Relaxed crystal structures

Ho2Pd3Al9 (Cmcm), relaxed in r2SCAN:
{"group": "Cmcm", "cell": {"a": 13.13, "b": 7.665, "c": 9.35}, "sites": [["Ho", "8g", 0.1607, 0.1681, 0.25], ["Pd", "4a", 0, 0, 0], ["Pd", "8e", 0.3272, 0, 0], ["Al", "4c", 0, 0.8687, 0.25], ["Al", "8f", 0, 0.333, 0.0531], ["Al", "8g", 0.1041, 0.5559, 0.25], ["Al", "16h", 0.1674, 0.1682, 0.5774]]}

Y2Rh3Al9 (Cmcm), relaxed in BEEF-vdW:
{"group": "Cmcm", "cell": {"a": 13.042, "b": 7.628, "c": 9.489}, "sites": [["Y", "8g", 0.1616, 0.1661, 0.25], ["Rh", "4a", 0, 0, 0], ["Rh", "8e", 0.3277, 0, 0], ["Al", "4c", 0, 0.8702, 0.25], ["Al", "8f", 0, 0.3334, 0.05], ["Al", "8g", 0.1048, 0.555, 0.25], ["Al", "16h", 0.167, 0.1687, 0.5756]]}

Pr2Ir3Al9 (Cmcm), relaxed in r2SCAN:
{"group": "Cmcm", "cell": {"a": 13.103, "b": 7.657, "c": 9.604}, "sites": [["Pr", "8g", 0.162, 0.1675, 0.25], ["Ir", "4a", 0, 0, 0], ["Ir", "8e", 0.3291, 0, 0], ["Al", "4c", 0, 0.868, 0.25], ["Al", "8f", 0, 0.3344, 0.0426], ["Al", "8g", 0.1031, 0.5579, 0.25], ["Al", "16h", 0.166, 0.1691, 0.5717]]}

Dy2Ir3Al9 (Cmcm), relaxed in r2SCAN:
{"group": "Cmcm", "cell": {"a": 12.969, "b": 7.562, "c": 9.419}, "sites": [["Dy", "8g", 0.1616, 0.1669, 0.25], ["Ir", "4a", 0, 0, 0], ["Ir", "8e", 0.3279, 0, 0], ["Al", "4c", 0, 0.8702, 0.25], ["Al", "8f", 0, 0.3335, 0.0494], ["Al", "8g", 0.1044, 0.556, 0.25], ["Al", "16h", 0.1669, 0.1683, 0.5739]]}

Tm2Rh3Al9 (Cmcm), relaxed in r2SCAN:
{"group": "Cmcm", "cell": {"a": 12.907, "b": 7.546, "c": 9.359}, "sites": [["Tm", "8g", 0.1608, 0.1666, 0.25], ["Rh", "4a", 0, 0, 0], ["Rh", "8e", 0.3275, 0, 0], ["Al", "4c", 0, 0.8711, 0.25], ["Al", "8f", 0, 0.3328, 0.049], ["Al", "8g", 0.1054, 0.5545, 0.25], ["Al", "16h", 0.1676, 0.1681, 0.5752]]}

Tb2Pd3Al9 (Cmcm), relaxed in r2SCAN:
{"group": "Cmcm", "cell": {"a": 13.16, "b": 7.677, "c": 9.398}, "sites": [["Tb", "8g", 0.1611, 0.1685, 0.25], ["Pd", "4a", 0, 0, 0], ["Pd", "8e", 0.3277, 0, 0], ["Al", "4c", 0, 0.8681, 0.25], ["Al", "8f", 0, 0.3333, 0.0521], ["Al", "8g", 0.1035, 0.5568, 0.25], ["Al", "16h", 0.1669, 0.1683, 0.5754]]}

Er2Pd3Al9 (Cmcm), relaxed in r2SCAN:
{"group": "Cmcm", "cell": {"a": 13.116, "b": 7.659, "c": 9.33}, "sites": [["Er", "8g", 0.1605, 0.1678, 0.25], ["Pd", "4a", 0, 0, 0], ["Pd", "8e", 0.327, 0, 0], ["Al", "4c", 0, 0.8692, 0.25], ["Al", "8f", 0, 0.3328, 0.0537], ["Al", "8g", 0.1044, 0.5555, 0.25], ["Al", "16h", 0.1676, 0.1681, 0.5785]]}

Tm2Rh3Al9H2 (Cmcm), no spin, relaxed in r2SCAN:
{"group": "Cmcm", "cell": {"a": 13.003, "b": 7.627, "c": 9.366}, "sites": [["Tm", "8g", 0.1554, 0.1723, 0.25], ["Rh", "4a", 0, 0, 0], ["Rh", "8e", 0.331, 0, 0], ["Al", "4c", 0, 0.8905, 0.25], ["Al", "8f", 0, 0.3314, 0.0412], ["Al", "8g", 0.1261, 0.5559, 0.25], ["Al", "16h", 0.1698, 0.1637, 0.5749], ["H", "4c", 0, 0.3096, 0.25], ["H", "4c", 0, 0.656, 0.25]]}
